Relaxed structures from a DFT study of these cases:
- a 2-atom Cu cluster on W(110), with half a layer of O in threefold hollows (2×1)
- a single Cu adatom on W(110), with half a layer of O in threefold hollows (2×1)
- a 3-atom Cu cluster on W(110), with half a layer of O in threefold hollows (2×1)
- a 4-atom Cu cluster on W(110), with half a layer of O in threefold hollows (2×1)
- a 5-atom Cu cluster on W(110), with half a layer of O in threefold hollows (2×1)
- a 6-atom Cu cluster on W(110), with half a layer of O in threefold hollows (2×1)

They can include metastable forms and reference structures, such as a clean host or a free molecule. Learned potentials proposed many of the starting structures, and made any amorphous part.

A slab (CuO8W64), relaxed in r2SCAN+rVV10 with the first 32 atoms held:
73
Lattice="10.9511 0 0 -3.6504 10.3248 0 0 0 26.4" pbc="T T F"
W 0.913 1.291 2
W 3.65 1.291 2
W 6.388 1.291 2
W 9.126 1.291 2
W 0 3.872 2
W 2.738 3.872 2
W 5.476 3.872 2
W 8.213 3.872 2
W -0.913 6.453 2
W 1.825 6.453 2
W 4.563 6.453 2
W 7.301 6.453 2
W -1.825 9.034 2
W 0.913 9.034 2
W 3.65 9.034 2
W 6.388 9.034 2
W 0 0 4.235
W 2.738 0 4.235
W 5.476 0 4.235
W 8.213 0 4.235
W -0.913 2.581 4.235
W 1.825 2.581 4.235
W 4.563 2.581 4.235
W 7.301 2.581 4.235
W -1.825 5.162 4.235
W 0.913 5.162 4.235
W 3.65 5.162 4.235
W 6.388 5.162 4.235
W -2.738 7.744 4.235
W 0 7.744 4.235
W 2.738 7.744 4.235
W 5.476 7.744 4.235
W 0.901 1.301 6.5
W 3.631 1.303 6.452
W 6.38 1.298 6.497
W 9.108 1.302 6.465
W -0.02 3.887 6.503
W 2.716 3.88 6.453
W 5.461 3.874 6.482
W 8.194 3.888 6.47
W -0.921 6.464 6.503
W 1.808 6.464 6.457
W 4.551 6.46 6.496
W 7.286 6.465 6.477
W 0.898 9.048 6.458
W 3.644 9.04 6.501
W 6.371 9.043 6.463
W -1.824 9.053 6.483
W 4.46 2.662 8.649
W 5.378 0.084 8.66
W 10.858 0.08 8.67
W 1.838 2.558 8.714
W 7.308 2.551 8.719
W 9.932 2.677 8.668
W 0.923 5.143 8.711
W 6.37 5.109 8.716
W 3.547 5.249 8.653
W 9.022 5.24 8.719
W 0.015 7.726 8.708
W 5.492 7.719 8.729
W 2.646 7.825 8.664
W 8.119 7.871 8.669
W -0.901 10.303 8.707
W 4.579 10.298 8.719
O 1.325 0.915 9.857
O 6.807 0.9 9.857
O 5.873 3.445 9.87
O 0.424 3.491 9.858
O -0.441 6.079 9.879
O 4.948 6.052 9.877
O -1.349 8.679 9.879
O 4.071 8.655 9.866
Cu 7.583 6.346 10.627

A slab (CuO8W64), relaxed in RPBE with the first 32 atoms held:
73
Lattice="10.9511 0 0 -3.6504 10.3248 0 0 0 26.4" pbc="T T F"
W 0.913 1.291 2
W 3.65 1.291 2
W 6.388 1.291 2
W 9.126 1.291 2
W 0 3.872 2
W 2.738 3.872 2
W 5.476 3.872 2
W 8.213 3.872 2
W -0.913 6.453 2
W 1.825 6.453 2
W 4.563 6.453 2
W 7.301 6.453 2
W -1.825 9.034 2
W 0.913 9.034 2
W 3.65 9.034 2
W 6.388 9.034 2
W 0 0 4.235
W 2.738 0 4.235
W 5.476 0 4.235
W 8.213 0 4.235
W -0.913 2.581 4.235
W 1.825 2.581 4.235
W 4.563 2.581 4.235
W 7.301 2.581 4.235
W -1.825 5.162 4.235
W 0.913 5.162 4.235
W 3.65 5.162 4.235
W 6.388 5.162 4.235
W -2.738 7.744 4.235
W 0 7.744 4.235
W 2.738 7.744 4.235
W 5.476 7.744 4.235
W 0.9 1.299 6.548
W 3.63 1.304 6.494
W 6.379 1.298 6.544
W 9.107 1.303 6.509
W 2.715 3.88 6.495
W 5.462 3.875 6.531
W 8.192 3.889 6.517
W 1.806 6.465 6.5
W 4.552 6.46 6.542
W 7.285 6.466 6.525
W -1.826 9.049 6.533
W 3.643 9.039 6.548
W 6.372 9.044 6.51
W 0.896 9.05 6.501
W -0.021 3.886 6.552
W -0.921 6.463 6.55
W 5.373 0.09 8.743
W 4.455 2.67 8.732
W 3.541 5.252 8.735
W 2.638 7.833 8.745
W 10.85 0.085 8.755
W 1.826 2.565 8.797
W 7.294 2.563 8.807
W 9.928 2.677 8.754
W 6.363 5.128 8.815
W 0.915 5.15 8.795
W 9.022 5.245 8.807
W 0.004 7.733 8.792
W 5.477 7.728 8.817
W 8.11 7.86 8.764
W -0.913 10.309 8.792
W 4.566 10.309 8.805
O 1.323 0.919 9.982
O 6.802 0.908 9.984
O 0.421 3.495 9.984
O 5.864 3.452 9.999
O -0.428 6.089 10.009
O 4.926 6.061 10.001
O -1.348 8.688 10.006
O 4.065 8.664 9.992
Cu 7.641 6.3 10.821

A slab (CuO8W64), relaxed in PBEsol with the first 32 atoms held:
73
Lattice="10.9511 0 0 -3.6504 10.3248 0 0 0 26.4" pbc="T T F"
W 0.913 1.291 2
W 3.65 1.291 2
W 6.388 1.291 2
W 9.126 1.291 2
W 0 3.872 2
W 2.738 3.872 2
W 5.476 3.872 2
W 8.213 3.872 2
W -0.913 6.453 2
W 1.825 6.453 2
W 4.563 6.453 2
W 7.301 6.453 2
W -1.825 9.034 2
W 0.913 9.034 2
W 3.65 9.034 2
W 6.388 9.034 2
W 0 0 4.235
W 2.738 0 4.235
W 5.476 0 4.235
W 8.213 0 4.235
W -0.913 2.581 4.235
W 1.825 2.581 4.235
W 4.563 2.581 4.235
W 7.301 2.581 4.235
W -1.825 5.162 4.235
W 0.913 5.162 4.235
W 3.65 5.162 4.235
W 6.388 5.162 4.235
W -2.738 7.744 4.235
W 0 7.744 4.235
W 2.738 7.744 4.235
W 5.476 7.744 4.235
W 3.63 1.305 6.44
W 2.715 3.881 6.442
W 1.807 6.466 6.446
W 0.898 9.051 6.446
W 0.898 1.302 6.486
W 6.378 1.298 6.483
W 9.107 1.304 6.454
W -0.023 3.889 6.49
W 5.459 3.873 6.467
W 8.192 3.889 6.459
W -0.922 6.465 6.488
W 4.551 6.461 6.483
W 7.285 6.467 6.467
W 3.643 9.039 6.487
W 6.372 9.045 6.454
W -1.825 9.054 6.467
W 5.379 0.092 8.637
W 4.46 2.67 8.627
W 9.932 2.685 8.648
W 3.544 5.256 8.632
W 2.646 7.834 8.642
W 8.122 7.883 8.648
W 10.857 0.091 8.65
W 1.827 2.563 8.685
W 7.297 2.554 8.692
W 0.913 5.148 8.685
W 6.356 5.112 8.692
W 9.024 5.248 8.697
W 0.006 7.73 8.681
W 5.484 7.721 8.707
W -0.911 10.308 8.678
W 4.57 10.302 8.693
O 1.333 0.92 9.835
O 6.812 0.902 9.835
O 5.877 3.447 9.848
O 0.43 3.494 9.837
O 4.076 8.657 9.844
O -0.437 6.083 9.858
O 4.948 6.053 9.857
O -1.34 8.685 9.857
Cu 7.587 6.346 10.58

A slab (Cu2O8W64), relaxed in r2SCAN+rVV10 with the first 32 atoms held:
74
Lattice="10.9511 0 0 -3.6504 10.3248 0 0 0 26.4" pbc="T T F"
W 0.913 1.291 2
W 3.65 1.291 2
W 6.388 1.291 2
W 9.126 1.291 2
W 0 3.872 2
W 2.738 3.872 2
W 5.476 3.872 2
W 8.213 3.872 2
W -0.913 6.453 2
W 1.825 6.453 2
W 4.563 6.453 2
W 7.301 6.453 2
W -1.825 9.034 2
W 0.913 9.034 2
W 3.65 9.034 2
W 6.388 9.034 2
W 0 0 4.235
W 2.738 0 4.235
W 5.476 0 4.235
W 8.213 0 4.235
W -0.913 2.581 4.235
W 1.825 2.581 4.235
W 4.563 2.581 4.235
W 7.301 2.581 4.235
W -1.825 5.162 4.235
W 0.913 5.162 4.235
W 3.65 5.162 4.235
W 6.388 5.162 4.235
W -2.738 7.744 4.235
W 0 7.744 4.235
W 2.738 7.744 4.235
W 5.476 7.744 4.235
W 2.724 3.889 6.449
W 1.803 6.464 6.448
W 0.892 9.041 6.449
W 0.915 1.313 6.487
W 3.638 1.303 6.454
W 6.383 1.293 6.497
W 9.113 1.301 6.479
W -0.001 3.893 6.484
W 5.47 3.874 6.498
W 8.198 3.882 6.465
W -0.933 6.469 6.504
W 4.55 6.452 6.481
W 7.283 6.467 6.474
W 3.638 9.033 6.484
W 6.374 9.05 6.485
W -1.844 9.051 6.511
W 3.551 5.239 8.648
W 2.628 7.819 8.639
W 5.378 0.083 8.652
W 10.865 0.128 8.719
W 7.333 2.544 8.739
W 1.841 2.566 8.697
W 4.48 2.66 8.658
W 9.955 2.703 8.664
W 0.919 5.141 8.704
W 6.402 5.12 8.72
W 9.023 5.258 8.677
W 0.004 7.723 8.709
W 5.458 7.676 8.714
W 8.1 7.829 8.731
W -0.895 10.307 8.705
W 4.545 10.269 8.73
O 6.777 0.885 9.883
O 1.453 0.952 9.895
O 0.47 3.517 9.873
O 5.9 3.475 9.865
O 4.966 6.015 9.866
O -0.496 6.077 9.863
O 4.026 8.576 9.88
O -1.366 8.66 9.881
Cu 9.453 1.113 10.668
Cu 6.531 9.053 10.653

A slab (Cu2O8W64), relaxed in RPBE with the first 32 atoms held:
74
Lattice="10.9511 0 0 -3.6504 10.3248 0 0 0 26.4" pbc="T T F"
W 0.913 1.291 2
W 3.65 1.291 2
W 6.388 1.291 2
W 9.126 1.291 2
W 0 3.872 2
W 2.738 3.872 2
W 5.476 3.872 2
W 8.213 3.872 2
W -0.913 6.453 2
W 1.825 6.453 2
W 4.563 6.453 2
W 7.301 6.453 2
W -1.825 9.034 2
W 0.913 9.034 2
W 3.65 9.034 2
W 6.388 9.034 2
W 0 0 4.235
W 2.738 0 4.235
W 5.476 0 4.235
W 8.213 0 4.235
W -0.913 2.581 4.235
W 1.825 2.581 4.235
W 4.563 2.581 4.235
W 7.301 2.581 4.235
W -1.825 5.162 4.235
W 0.913 5.162 4.235
W 3.65 5.162 4.235
W 6.388 5.162 4.235
W -2.738 7.744 4.235
W 0 7.744 4.235
W 2.738 7.744 4.235
W 5.476 7.744 4.235
W 0.911 1.307 6.537
W 3.635 1.305 6.496
W 6.383 1.292 6.544
W 9.113 1.3 6.528
W -0.003 3.888 6.531
W 2.721 3.89 6.49
W 5.469 3.874 6.545
W 8.197 3.883 6.511
W 1.802 6.464 6.488
W 4.551 6.455 6.529
W 7.28 6.468 6.52
W 0.89 9.042 6.491
W 3.639 9.035 6.532
W 6.372 9.051 6.535
W -0.935 6.467 6.552
W -1.846 9.05 6.558
W 5.369 0.088 8.732
W 4.472 2.67 8.738
W 3.546 5.248 8.729
W 2.622 7.825 8.719
W 10.857 0.121 8.824
W 1.831 2.571 8.781
W 7.316 2.557 8.826
W 9.947 2.699 8.757
W 0.909 5.147 8.787
W 6.388 5.134 8.806
W 9.018 5.259 8.763
W -0.005 7.729 8.792
W 5.449 7.696 8.813
W 8.101 7.83 8.817
W -0.905 10.314 8.787
W 4.536 10.286 8.828
O 6.754 0.891 10.006
O 1.465 0.963 10.026
O 0.474 3.525 9.998
O 5.893 3.484 9.992
O 4.959 6.022 9.995
O -0.496 6.079 9.986
O 4.001 8.587 10.004
O -1.356 8.666 10.008
Cu 9.474 1.122 10.864
Cu 6.608 9.01 10.854

A slab (Cu2O8W64), relaxed in PBEsol with the first 32 atoms held:
74
Lattice="10.9511 0 0 -3.6504 10.3248 0 0 0 26.4" pbc="T T F"
W 0.913 1.291 2
W 3.65 1.291 2
W 6.388 1.291 2
W 9.126 1.291 2
W 0 3.872 2
W 2.738 3.872 2
W 5.476 3.872 2
W 8.213 3.872 2
W -0.913 6.453 2
W 1.825 6.453 2
W 4.563 6.453 2
W 7.301 6.453 2
W -1.825 9.034 2
W 0.913 9.034 2
W 3.65 9.034 2
W 6.388 9.034 2
W 0 0 4.235
W 2.738 0 4.235
W 5.476 0 4.235
W 8.213 0 4.235
W -0.913 2.581 4.235
W 1.825 2.581 4.235
W 4.563 2.581 4.235
W 7.301 2.581 4.235
W -1.825 5.162 4.235
W 0.913 5.162 4.235
W 3.65 5.162 4.235
W 6.388 5.162 4.235
W -2.738 7.744 4.235
W 0 7.744 4.235
W 2.738 7.744 4.235
W 5.476 7.744 4.235
W 3.637 1.305 6.443
W 2.723 3.891 6.437
W 1.802 6.465 6.436
W 0.89 9.043 6.439
W 0.914 1.314 6.469
W 6.383 1.293 6.485
W 9.112 1.303 6.47
W -0.002 3.894 6.467
W 5.469 3.873 6.484
W 8.197 3.884 6.457
W -0.937 6.47 6.491
W 4.548 6.451 6.466
W 7.28 6.468 6.464
W 3.637 9.033 6.47
W -1.847 9.052 6.496
W 6.372 9.05 6.475
W 5.376 0.089 8.631
W 4.48 2.669 8.635
W 9.958 2.717 8.646
W 3.551 5.247 8.625
W 2.625 7.825 8.617
W 10.871 0.141 8.693
W 7.324 2.546 8.717
W 1.832 2.57 8.669
W 0.909 5.147 8.676
W 6.392 5.123 8.695
W 9.023 5.268 8.658
W -0.006 7.727 8.683
W 5.445 7.678 8.691
W 8.1 7.838 8.709
W -0.904 10.31 8.679
W 4.533 10.269 8.707
O 5.905 3.475 9.844
O 4.97 6.015 9.846
O -0.488 6.08 9.841
O 6.777 0.886 9.862
O 1.458 0.956 9.873
O 0.481 3.523 9.852
O 4.024 8.576 9.861
O -1.361 8.662 9.86
Cu 9.461 1.113 10.625
Cu 6.538 9.055 10.607

A slab (Cu3O8W64), relaxed in r2SCAN+rVV10 with the first 32 atoms held:
75
Lattice="10.9511 0 0 -3.6504 10.3248 0 0 0 26.4" pbc="T T F"
W 0.913 1.291 2
W 3.65 1.291 2
W 6.388 1.291 2
W 9.126 1.291 2
W 0 3.872 2
W 2.738 3.872 2
W 5.476 3.872 2
W 8.213 3.872 2
W -0.913 6.453 2
W 1.825 6.453 2
W 4.563 6.453 2
W 7.301 6.453 2
W -1.825 9.034 2
W 0.913 9.034 2
W 3.65 9.034 2
W 6.388 9.034 2
W 0 0 4.235
W 2.738 0 4.235
W 5.476 0 4.235
W 8.213 0 4.235
W -0.913 2.581 4.235
W 1.825 2.581 4.235
W 4.563 2.581 4.235
W 7.301 2.581 4.235
W -1.825 5.162 4.235
W 0.913 5.162 4.235
W 3.65 5.162 4.235
W 6.388 5.162 4.235
W -2.738 7.744 4.235
W 0 7.744 4.235
W 2.738 7.744 4.235
W 5.476 7.744 4.235
W 3.628 1.3 6.444
W 2.722 3.88 6.446
W 1.813 6.47 6.445
W 0.895 9.05 6.445
W 0.89 1.309 6.514
W 6.376 1.286 6.484
W 9.112 1.304 6.49
W -0.008 3.9 6.491
W 5.47 3.866 6.484
W 8.2 3.885 6.487
W -0.913 6.479 6.485
W 4.559 6.452 6.496
W 7.288 6.465 6.481
W 3.639 9.028 6.482
W 6.37 9.047 6.475
W -1.837 9.061 6.489
W 5.367 0.074 8.639
W 4.46 2.654 8.636
W 3.562 5.242 8.646
W 2.65 7.816 8.647
W 10.836 0.09 8.744
W 7.283 2.514 8.731
W 1.838 2.562 8.704
W 9.956 2.722 8.727
W 0.933 5.147 8.691
W 6.383 5.094 8.742
W 9.052 5.282 8.71
W 0.01 7.729 8.694
W 5.502 7.692 8.74
W 8.118 7.883 8.674
W 4.548 10.245 8.716
W -0.916 10.306 8.701
O 6.767 0.814 9.885
O 1.36 0.921 9.885
O 5.852 3.408 9.888
O 0.532 3.531 9.899
O 4.955 6.03 9.883
O -0.374 6.114 9.887
O 4.056 8.59 9.875
O -1.353 8.677 9.879
Cu 9.15 1.401 10.638
Cu 8.426 3.816 10.697
Cu 7.671 6.225 10.669

A slab (Cu3O8W64), relaxed in r2SCAN+rVV10 with the first 32 atoms held:
75
Lattice="10.9511 0 0 -3.6504 10.3248 0 0 0 26.4" pbc="T T F"
W 0.913 1.291 2
W 3.65 1.291 2
W 6.388 1.291 2
W 9.126 1.291 2
W 0 3.872 2
W 2.738 3.872 2
W 5.476 3.872 2
W 8.213 3.872 2
W -0.913 6.453 2
W 1.825 6.453 2
W 4.563 6.453 2
W 7.301 6.453 2
W -1.825 9.034 2
W 0.913 9.034 2
W 3.65 9.034 2
W 6.388 9.034 2
W 0 0 4.235
W 2.738 0 4.235
W 5.476 0 4.235
W 8.213 0 4.235
W -0.913 2.581 4.235
W 1.825 2.581 4.235
W 4.563 2.581 4.235
W 7.301 2.581 4.235
W -1.825 5.162 4.235
W 0.913 5.162 4.235
W 3.65 5.162 4.235
W 6.388 5.162 4.235
W -2.738 7.744 4.235
W 0 7.744 4.235
W 2.738 7.744 4.235
W 5.476 7.744 4.235
W 3.63 1.303 6.45
W 0.894 1.306 6.503
W 6.375 1.291 6.486
W 9.107 1.304 6.475
W -0.014 3.884 6.506
W 2.718 3.881 6.451
W 5.464 3.873 6.486
W 8.198 3.884 6.48
W -0.92 6.473 6.492
W 1.811 6.467 6.456
W 4.554 6.46 6.499
W 7.284 6.467 6.472
W 0.896 9.048 6.452
W 3.643 9.039 6.5
W 6.372 9.045 6.469
W -1.827 9.056 6.486
W 5.375 0.083 8.65
W 4.456 2.659 8.643
W 10.848 0.094 8.674
W 7.288 2.529 8.723
W 1.828 2.561 8.71
W 9.923 2.673 8.73
W 0.929 5.143 8.704
W 6.362 5.119 8.707
W 3.546 5.242 8.655
W 9.038 5.28 8.688
W 0.017 7.732 8.705
W 5.502 7.711 8.74
W 2.649 7.825 8.663
W 8.124 7.851 8.677
W -0.908 10.303 8.705
W 4.576 10.288 8.726
O 1.329 0.915 9.86
O 6.793 0.861 9.868
O 5.858 3.449 9.87
O 0.456 3.5 9.88
O -0.401 6.105 9.874
O 4.945 6.053 9.873
O 4.066 8.643 9.868
O -1.366 8.672 9.875
Cu 8.424 3.841 10.695
Cu 7.665 6.232 10.705
Cu 8.077 5.038 12.648

A slab (Cu3O8W64), relaxed in RPBE with the first 32 atoms held:
75
Lattice="10.9511 0 0 -3.6504 10.3248 0 0 0 26.4" pbc="T T F"
W 0.913 1.291 2
W 3.65 1.291 2
W 6.388 1.291 2
W 9.126 1.291 2
W 0 3.872 2
W 2.738 3.872 2
W 5.476 3.872 2
W 8.213 3.872 2
W -0.913 6.453 2
W 1.825 6.453 2
W 4.563 6.453 2
W 7.301 6.453 2
W -1.825 9.034 2
W 0.913 9.034 2
W 3.65 9.034 2
W 6.388 9.034 2
W 0 0 4.235
W 2.738 0 4.235
W 5.476 0 4.235
W 8.213 0 4.235
W -0.913 2.581 4.235
W 1.825 2.581 4.235
W 4.563 2.581 4.235
W 7.301 2.581 4.235
W -1.825 5.162 4.235
W 0.913 5.162 4.235
W 3.65 5.162 4.235
W 6.388 5.162 4.235
W -2.738 7.744 4.235
W 0 7.744 4.235
W 2.738 7.744 4.235
W 5.476 7.744 4.235
W 3.627 1.3 6.484
W 6.379 1.29 6.531
W 9.111 1.304 6.538
W -0.011 3.895 6.542
W 2.719 3.882 6.486
W 5.471 3.868 6.53
W 8.2 3.885 6.537
W -0.915 6.472 6.536
W 1.81 6.471 6.485
W 4.559 6.454 6.54
W 7.288 6.464 6.529
W 3.64 9.031 6.53
W 6.37 9.048 6.523
W -1.839 9.055 6.538
W 0.893 9.05 6.484
W 0.891 1.306 6.56
W 5.363 0.081 8.718
W 4.453 2.664 8.714
W 3.553 5.25 8.723
W 2.644 7.83 8.725
W 10.839 0.086 8.832
W 7.271 2.533 8.829
W 1.831 2.566 8.783
W 9.942 2.702 8.829
W 0.922 5.148 8.773
W 6.369 5.116 8.835
W 9.04 5.272 8.814
W 0.002 7.731 8.776
W 5.483 7.708 8.828
W 8.11 7.869 8.768
W -0.92 10.309 8.781
W 4.539 10.269 8.814
O 6.745 0.834 10.006
O 1.379 0.923 10.01
O 5.833 3.425 10.011
O 0.547 3.537 10.025
O 4.933 6.041 10.006
O -0.361 6.121 10.015
O 4.046 8.603 10.003
O -1.35 8.681 10.002
Cu 9.316 1.293 10.847
Cu 8.521 3.755 10.903
Cu 7.697 6.207 10.864

A slab (Cu3O8W64), relaxed in PBEsol with the first 32 atoms held:
75
Lattice="10.9511 0 0 -3.6504 10.3248 0 0 0 26.4" pbc="T T F"
W 0.913 1.291 2
W 3.65 1.291 2
W 6.388 1.291 2
W 9.126 1.291 2
W 0 3.872 2
W 2.738 3.872 2
W 5.476 3.872 2
W 8.213 3.872 2
W -0.913 6.453 2
W 1.825 6.453 2
W 4.563 6.453 2
W 7.301 6.453 2
W -1.825 9.034 2
W 0.913 9.034 2
W 3.65 9.034 2
W 6.388 9.034 2
W 0 0 4.235
W 2.738 0 4.235
W 5.476 0 4.235
W 8.213 0 4.235
W -0.913 2.581 4.235
W 1.825 2.581 4.235
W 4.563 2.581 4.235
W 7.301 2.581 4.235
W -1.825 5.162 4.235
W 0.913 5.162 4.235
W 3.65 5.162 4.235
W 6.388 5.162 4.235
W -2.738 7.744 4.235
W 0 7.744 4.235
W 2.738 7.744 4.235
W 5.476 7.744 4.235
W 3.626 1.301 6.433
W 2.721 3.881 6.435
W 1.812 6.472 6.433
W 0.893 9.052 6.432
W 0.888 1.31 6.5
W 6.376 1.285 6.47
W 9.109 1.305 6.481
W -0.008 3.902 6.475
W 5.47 3.864 6.471
W 8.198 3.886 6.478
W -0.913 6.48 6.469
W 4.56 6.451 6.483
W 7.287 6.466 6.474
W 3.639 9.026 6.467
W 6.369 9.048 6.469
W -1.84 9.063 6.475
W 5.363 0.077 8.617
W 4.457 2.659 8.615
W 3.559 5.248 8.624
W 2.649 7.824 8.623
W 10.835 0.101 8.727
W 7.271 2.512 8.711
W 1.83 2.566 8.679
W 9.96 2.736 8.701
W 6.37 5.092 8.72
W 0.924 5.151 8.665
W 9.057 5.297 8.687
W 0.001 7.733 8.667
W 5.494 7.692 8.72
W 8.12 7.895 8.66
W 4.534 10.245 8.695
W -0.926 10.31 8.675
O 6.762 0.813 9.866
O 1.367 0.925 9.864
O 5.848 3.408 9.868
O 0.537 3.536 9.877
O 4.954 6.029 9.862
O -0.367 6.12 9.866
O 4.059 8.587 9.855
O -1.342 8.684 9.859
Cu 9.166 1.398 10.596
Cu 7.676 6.224 10.63
Cu 8.441 3.816 10.656

A slab (Cu3O8W64), relaxed in RPBE with the first 32 atoms held:
75
Lattice="10.9511 0 0 -3.6504 10.3248 0 0 0 26.4" pbc="T T F"
W 0.913 1.291 2
W 3.65 1.291 2
W 6.388 1.291 2
W 9.126 1.291 2
W 0 3.872 2
W 2.738 3.872 2
W 5.476 3.872 2
W 8.213 3.872 2
W -0.913 6.453 2
W 1.825 6.453 2
W 4.563 6.453 2
W 7.301 6.453 2
W -1.825 9.034 2
W 0.913 9.034 2
W 3.65 9.034 2
W 6.388 9.034 2
W 0 0 4.235
W 2.738 0 4.235
W 5.476 0 4.235
W 8.213 0 4.235
W -0.913 2.581 4.235
W 1.825 2.581 4.235
W 4.563 2.581 4.235
W 7.301 2.581 4.235
W -1.825 5.162 4.235
W 0.913 5.162 4.235
W 3.65 5.162 4.235
W 6.388 5.162 4.235
W -2.738 7.744 4.235
W 0 7.744 4.235
W 2.738 7.744 4.235
W 5.476 7.744 4.235
W 0.892 1.304 6.55
W 3.628 1.304 6.49
W 6.375 1.293 6.534
W 9.104 1.307 6.521
W 2.715 3.882 6.492
W 5.465 3.873 6.532
W 8.196 3.886 6.53
W -0.923 6.469 6.543
W 1.807 6.468 6.498
W 4.554 6.46 6.545
W 7.282 6.467 6.522
W 0.894 9.049 6.494
W 3.642 9.041 6.547
W 6.37 9.046 6.516
W -1.829 9.052 6.534
W -0.017 3.883 6.553
W 5.37 0.094 8.733
W 4.451 2.667 8.721
W 3.539 5.25 8.733
W 2.64 7.834 8.744
W 10.841 0.096 8.758
W 1.82 2.568 8.79
W 7.28 2.55 8.821
W 9.924 2.676 8.819
W 6.354 5.137 8.803
W 0.918 5.152 8.785
W 9.027 5.275 8.793
W 0.004 7.738 8.788
W 5.484 7.728 8.823
W 8.114 7.846 8.77
W -0.919 10.308 8.787
W 4.56 10.304 8.814
O 1.328 0.918 9.981
O 6.782 0.873 9.999
O 0.47 3.508 10.004
O 5.838 3.46 9.995
O -0.392 6.117 10.003
O 4.928 6.069 9.994
O -1.367 8.68 10.001
O 4.057 8.654 9.993
Cu 8.494 3.796 10.902
Cu 7.695 6.213 10.904
Cu 8.042 4.99 12.934

A slab (Cu3O8W64), relaxed in PBEsol with the first 32 atoms held:
75
Lattice="10.9511 0 0 -3.6504 10.3248 0 0 0 26.4" pbc="T T F"
W 0.913 1.291 2
W 3.65 1.291 2
W 6.388 1.291 2
W 9.126 1.291 2
W 0 3.872 2
W 2.738 3.872 2
W 5.476 3.872 2
W 8.213 3.872 2
W -0.913 6.453 2
W 1.825 6.453 2
W 4.563 6.453 2
W 7.301 6.453 2
W -1.825 9.034 2
W 0.913 9.034 2
W 3.65 9.034 2
W 6.388 9.034 2
W 0 0 4.235
W 2.738 0 4.235
W 5.476 0 4.235
W 8.213 0 4.235
W -0.913 2.581 4.235
W 1.825 2.581 4.235
W 4.563 2.581 4.235
W 7.301 2.581 4.235
W -1.825 5.162 4.235
W 0.913 5.162 4.235
W 3.65 5.162 4.235
W 6.388 5.162 4.235
W -2.738 7.744 4.235
W 0 7.744 4.235
W 2.738 7.744 4.235
W 5.476 7.744 4.235
W 3.628 1.305 6.438
W 2.716 3.882 6.44
W 1.81 6.469 6.444
W 0.895 9.05 6.44
W 0.891 1.307 6.489
W 6.373 1.291 6.47
W 9.105 1.305 6.464
W -0.017 3.885 6.492
W 5.463 3.872 6.471
W 8.197 3.885 6.47
W -0.922 6.474 6.476
W 4.553 6.46 6.485
W 7.283 6.468 6.463
W 3.641 9.04 6.486
W 6.371 9.046 6.459
W -1.829 9.056 6.471
W 5.374 0.091 8.627
W 4.454 2.667 8.62
W 3.544 5.25 8.632
W 2.648 7.833 8.639
W 10.847 0.103 8.653
W 7.276 2.534 8.7
W 1.819 2.566 8.682
W 9.924 2.682 8.709
W 0.92 5.148 8.678
W 6.351 5.121 8.684
W 9.041 5.291 8.668
W 0.007 7.737 8.675
W 5.493 7.716 8.715
W 8.125 7.86 8.66
W -0.918 10.308 8.675
W 4.565 10.293 8.7
O 1.337 0.919 9.837
O 6.796 0.864 9.847
O 4.946 6.057 9.849
O 4.069 8.645 9.845
O 5.856 3.45 9.851
O 0.461 3.505 9.857
O -0.396 6.112 9.852
O -1.357 8.68 9.852
Cu 8.434 3.84 10.66
Cu 7.672 6.228 10.671
Cu 8.092 5.037 12.615

A slab (Cu4O8W64), relaxed in r2SCAN+rVV10 with the first 32 atoms held:
76
Lattice="10.9511 0 0 -3.6504 10.3248 0 0 0 26.4" pbc="T T F"
W 0.913 1.291 2
W 3.65 1.291 2
W 6.388 1.291 2
W 9.126 1.291 2
W 0 3.872 2
W 2.738 3.872 2
W 5.476 3.872 2
W 8.213 3.872 2
W -0.913 6.453 2
W 1.825 6.453 2
W 4.563 6.453 2
W 7.301 6.453 2
W -1.825 9.034 2
W 0.913 9.034 2
W 3.65 9.034 2
W 6.388 9.034 2
W 0 0 4.235
W 2.738 0 4.235
W 5.476 0 4.235
W 8.213 0 4.235
W -0.913 2.581 4.235
W 1.825 2.581 4.235
W 4.563 2.581 4.235
W 7.301 2.581 4.235
W -1.825 5.162 4.235
W 0.913 5.162 4.235
W 3.65 5.162 4.235
W 6.388 5.162 4.235
W -2.738 7.744 4.235
W 0 7.744 4.235
W 2.738 7.744 4.235
W 5.476 7.744 4.235
W 7.282 6.461 6.447
W 6.375 9.055 6.442
W 0.903 1.283 6.482
W 3.634 1.302 6.474
W 6.381 1.32 6.488
W 9.108 1.31 6.45
W -0.009 3.862 6.479
W 2.728 3.875 6.477
W 5.457 3.889 6.52
W 8.191 3.886 6.454
W -0.92 6.446 6.477
W 1.814 6.473 6.478
W 4.558 6.482 6.498
W -1.831 9.035 6.492
W 0.906 9.045 6.485
W 3.646 9.057 6.506
W 10.866 0.077 8.645
W 9.928 2.651 8.643
W 9.015 5.245 8.642
W 8.131 7.827 8.641
W 5.387 0.146 8.663
W 1.819 2.495 8.716
W 7.3 2.565 8.709
W 0.883 5.082 8.673
W 6.417 5.146 8.725
W 3.535 5.27 8.675
W -0.018 7.672 8.723
W 5.503 7.742 8.684
W -0.873 10.271 8.743
W 4.574 10.306 8.703
W 4.453 2.668 8.753
W 2.65 7.813 8.775
O 1.325 0.847 9.873
O 6.87 0.936 9.881
O 0.4 3.402 9.88
O 5.915 3.502 9.896
O -0.475 5.972 9.933
O -1.433 8.605 9.886
O 4.2 8.697 9.913
O 5.255 6.176 10.008
Cu 1.18 8.939 10.647
Cu 2.609 4.119 10.666
Cu 1.38 6.515 10.795
Cu 3.613 6.309 11.057
